Relaxed structures from a DFT study of Zn on Pt's site at the 1/2⟨110⟩ 60° dislocation in Pt (Fm-3m)

They can include metastable forms and reference structures, such as a clean host or a free molecule. Learned potentials proposed many of the starting structures, and made any amorphous part.

The defect in the perfect supercell (Pt242Zn), relaxed in PBEsol with the first 39 atoms held:
243
Lattice="21.6026 0 1.3858 12.0015 20.3671 1.3858 0 0 8.3149" pbc="T T T"
Pt 7.201 6.789 1.386
Pt 8.801 9.052 1.386
Pt 8.001 4.526 2.772
Pt 9.601 6.789 2.772
Pt 6.401 9.052 2.772
Pt 11.201 9.052 2.772
Pt 17.602 11.315 2.772
Pt 22.403 11.315 2.772
Pt 19.202 13.578 2.772
Pt 20.803 15.841 2.772
Pt 7.201 6.789 4.157
Pt 8.801 9.052 4.157
Pt 20.002 11.315 4.157
Pt 24.803 11.315 4.157
Pt 21.603 13.578 4.157
Pt 8.001 4.526 5.543
Pt 9.601 6.789 5.543
Pt 6.401 9.052 5.543
Pt 11.201 9.052 5.543
Pt 17.602 11.315 5.543
Pt 22.403 11.315 5.543
Pt 19.202 13.578 5.543
Pt 20.803 15.841 5.543
Pt 7.201 6.789 6.929
Pt 8.801 9.052 6.929
Pt 20.002 11.315 6.929
Pt 24.803 11.315 6.929
Pt 21.603 13.578 6.929
Pt 8.001 4.526 8.315
Pt 9.601 6.789 8.315
Pt 6.401 9.052 8.315
Pt 11.201 9.052 8.315
Pt 17.602 11.315 8.315
Pt 22.403 11.315 8.315
Pt 19.202 13.578 8.315
Pt 20.803 15.841 8.315
Pt 20.002 11.315 9.701
Pt 24.803 11.315 9.701
Pt 21.603 13.578 9.701
Pt 2.406 -0.001 1.391
Pt 7.204 0.001 1.386
Pt 12.003 0 1.384
Pt 16.826 0.001 1.376
Pt 18.409 2.24 1.374
Pt 3.999 2.261 1.386
Pt 8.802 2.264 1.386
Pt 13.606 2.26 1.388
Pt 5.599 4.524 1.386
Pt 10.403 4.526 1.386
Pt 15.206 4.524 1.387
Pt 12.002 6.788 1.386
Pt 16.803 6.788 1.384
Pt 13.601 9.053 1.386
Pt 10.401 11.318 1.386
Pt 15.202 11.315 1.387
Pt 12 13.58 1.385
Pt 13.597 15.844 1.389
Pt 19.203 -0.001 2.734
Pt 4.81 0 2.772
Pt 9.601 0 2.772
Pt 14.397 0 2.777
Pt 1.599 2.258 2.773
Pt 6.403 2.265 2.772
Pt 11.203 2.263 2.772
Pt 16.014 2.255 2.77
Pt 20.799 2.259 2.771
Pt 3.199 4.524 2.772
Pt 12.805 4.524 2.772
Pt 17.601 4.531 2.776
Pt 22.401 4.523 2.772
Pt 4.8 6.788 2.772
Pt 14.402 6.788 2.771
Pt 19.202 6.787 2.771
Pt 24.002 6.787 2.771
Pt 20.803 9.05 2.771
Pt 16.002 9.053 2.772
Pt 25.603 9.051 2.772
Pt 8.001 11.317 2.772
Pt 12.801 11.314 2.772
Pt 27.204 11.315 2.772
Pt 9.602 13.58 2.772
Pt 14.401 13.579 2.772
Pt 24.003 13.579 2.772
Pt 28.805 13.581 2.772
Pt 11.203 15.836 2.778
Pt 15.999 15.843 2.773
Pt 25.607 15.845 2.772
Pt 30.406 15.856 2.771
Pt 12.79 18.113 2.772
Pt 17.602 18.105 2.771
Pt 22.406 18.105 2.772
Pt 27.218 18.111 2.771
Pt 31.998 18.126 2.762
Pt 2.405 -0.001 4.154
Pt 7.201 -0.001 4.158
Pt 11.992 0 4.158
Pt 21.588 0.003 4.159
Pt 3.998 2.261 4.159
Pt 8.802 2.263 4.158
Pt 13.605 2.262 4.158
Pt 18.411 2.252 4.157
Pt 5.598 4.525 4.158
Pt 10.403 4.525 4.158
Pt 15.204 4.522 4.157
Pt 19.999 4.524 4.158
Pt 12.002 6.787 4.157
Pt 16.799 6.797 4.157
Pt 21.602 6.787 4.158
Pt 13.602 9.051 4.158
Pt 18.404 9.054 4.157
Pt 23.202 9.051 4.158
Pt 10.4 11.313 4.158
Pt 15.201 11.317 4.158
Pt 12.004 13.57 4.159
Pt 16.801 13.58 4.158
Pt 26.404 13.58 4.157
Pt 13.599 15.845 4.159
Pt 18.401 15.842 4.158
Pt 23.205 15.842 4.158
Pt 28.006 15.845 4.158
Pt 15.198 18.105 4.158
Pt 20.002 18.104 4.157
Pt 24.805 18.106 4.157
Pt 29.607 18.108 4.157
Pt 4.798 -0.001 5.546
Pt 9.598 -0.001 5.544
Pt 14.396 0.001 5.54
Pt 1.585 2.256 5.546
Pt 6.398 2.262 5.544
Pt 11.201 2.262 5.545
Pt 16.014 2.254 5.546
Pt 20.799 2.259 5.546
Pt 3.197 4.522 5.544
Pt 12.804 4.524 5.543
Pt 17.6 4.531 5.538
Pt 22.4 4.522 5.544
Pt 4.801 6.787 5.543
Pt 14.402 6.788 5.544
Pt 19.202 6.787 5.544
Pt 24.002 6.787 5.544
Pt 16.002 9.053 5.543
Pt 20.802 9.05 5.543
Pt 25.603 9.051 5.543
Pt 8.001 11.317 5.544
Pt 12.801 11.314 5.544
Pt 27.203 11.316 5.543
Pt 9.601 13.58 5.545
Pt 14.401 13.579 5.545
Pt 24.004 13.579 5.543
Pt 28.804 13.58 5.544
Pt 11.203 15.836 5.541
Pt 15.999 15.843 5.544
Pt 25.605 15.843 5.544
Pt 30.407 15.843 5.545
Pt 12.789 18.113 5.547
Pt 17.6 18.104 5.545
Pt 22.401 18.102 5.544
Pt 27.205 18.109 5.544
Pt 31.995 18.115 5.546
Pt 28.818 20.364 5.545
Pt 19.201 0.001 5.583
Pt 7.2 -0.001 6.93
Pt 12.003 0 6.932
Pt 16.827 0.001 6.943
Pt 21.578 -0.001 6.942
Pt 18.407 2.241 6.941
Pt 3.99 2.259 6.93
Pt 8.8 2.263 6.929
Pt 13.604 2.26 6.929
Pt 5.598 4.524 6.929
Pt 10.403 4.526 6.929
Pt 15.206 4.523 6.928
Pt 20 4.511 6.931
Pt 12.002 6.788 6.929
Pt 16.803 6.788 6.931
Pt 21.601 6.786 6.929
Pt 18.402 9.05 6.93
Pt 13.601 9.053 6.929
Pt 23.202 9.052 6.929
Pt 10.401 11.317 6.931
Pt 15.202 11.314 6.929
Pt 12 13.579 6.932
Pt 16.801 13.579 6.93
Pt 26.404 13.579 6.93
Pt 13.597 15.843 6.929
Pt 18.4 15.841 6.93
Pt 23.205 15.842 6.93
Pt 28.005 15.844 6.93
Pt 15.197 18.107 6.929
Pt 20.001 18.103 6.93
Pt 24.805 18.105 6.93
Pt 29.606 18.108 6.932
Pt 4.799 0 8.314
Pt 9.602 0 8.315
Pt 14.417 0.002 8.316
Zn 19.202 0 8.316
Pt 20.781 2.234 8.316
Pt 1.586 2.256 8.314
Pt 6.399 2.262 8.315
Pt 11.202 2.263 8.316
Pt 16.005 2.26 8.315
Pt 3.198 4.523 8.315
Pt 12.806 4.524 8.315
Pt 17.605 4.512 8.315
Pt 22.405 4.53 8.315
Pt 4.801 6.787 8.315
Pt 14.402 6.788 8.315
Pt 19.203 6.778 8.315
Pt 24.005 6.792 8.315
Pt 20.802 9.049 8.315
Pt 16.002 9.051 8.315
Pt 25.602 9.05 8.315
Pt 8.001 11.318 8.315
Pt 12.802 11.316 8.316
Pt 27.203 11.313 8.315
Pt 9.6 13.589 8.316
Pt 14.401 13.579 8.316
Pt 24.003 13.579 8.315
Pt 28.804 13.581 8.316
Pt 15.997 15.844 8.316
Pt 25.606 15.844 8.316
Pt 11.198 15.855 8.316
Pt 30.405 15.857 8.318
Pt 12.798 18.107 8.317
Pt 17.601 18.104 8.315
Pt 22.405 18.105 8.316
Pt 27.218 18.111 8.318
Pt 31.997 18.128 8.329
Pt 14.386 20.365 8.316
Pt 21.578 -0.001 9.69
Pt 20.001 4.51 9.699
Pt 21.601 6.785 9.701
Pt 18.403 9.05 9.7
Pt 23.203 9.053 9.701
Pt 16.801 13.579 9.701
Pt 26.401 13.575 9.701
Pt 18.401 15.841 9.701
Pt 23.206 15.843 9.701
Pt 28.001 15.837 9.702
Pt 15.199 18.107 9.703
Pt 20.004 18.104 9.701
Pt 24.813 18.108 9.701
Pt 29.625 18.133 9.702
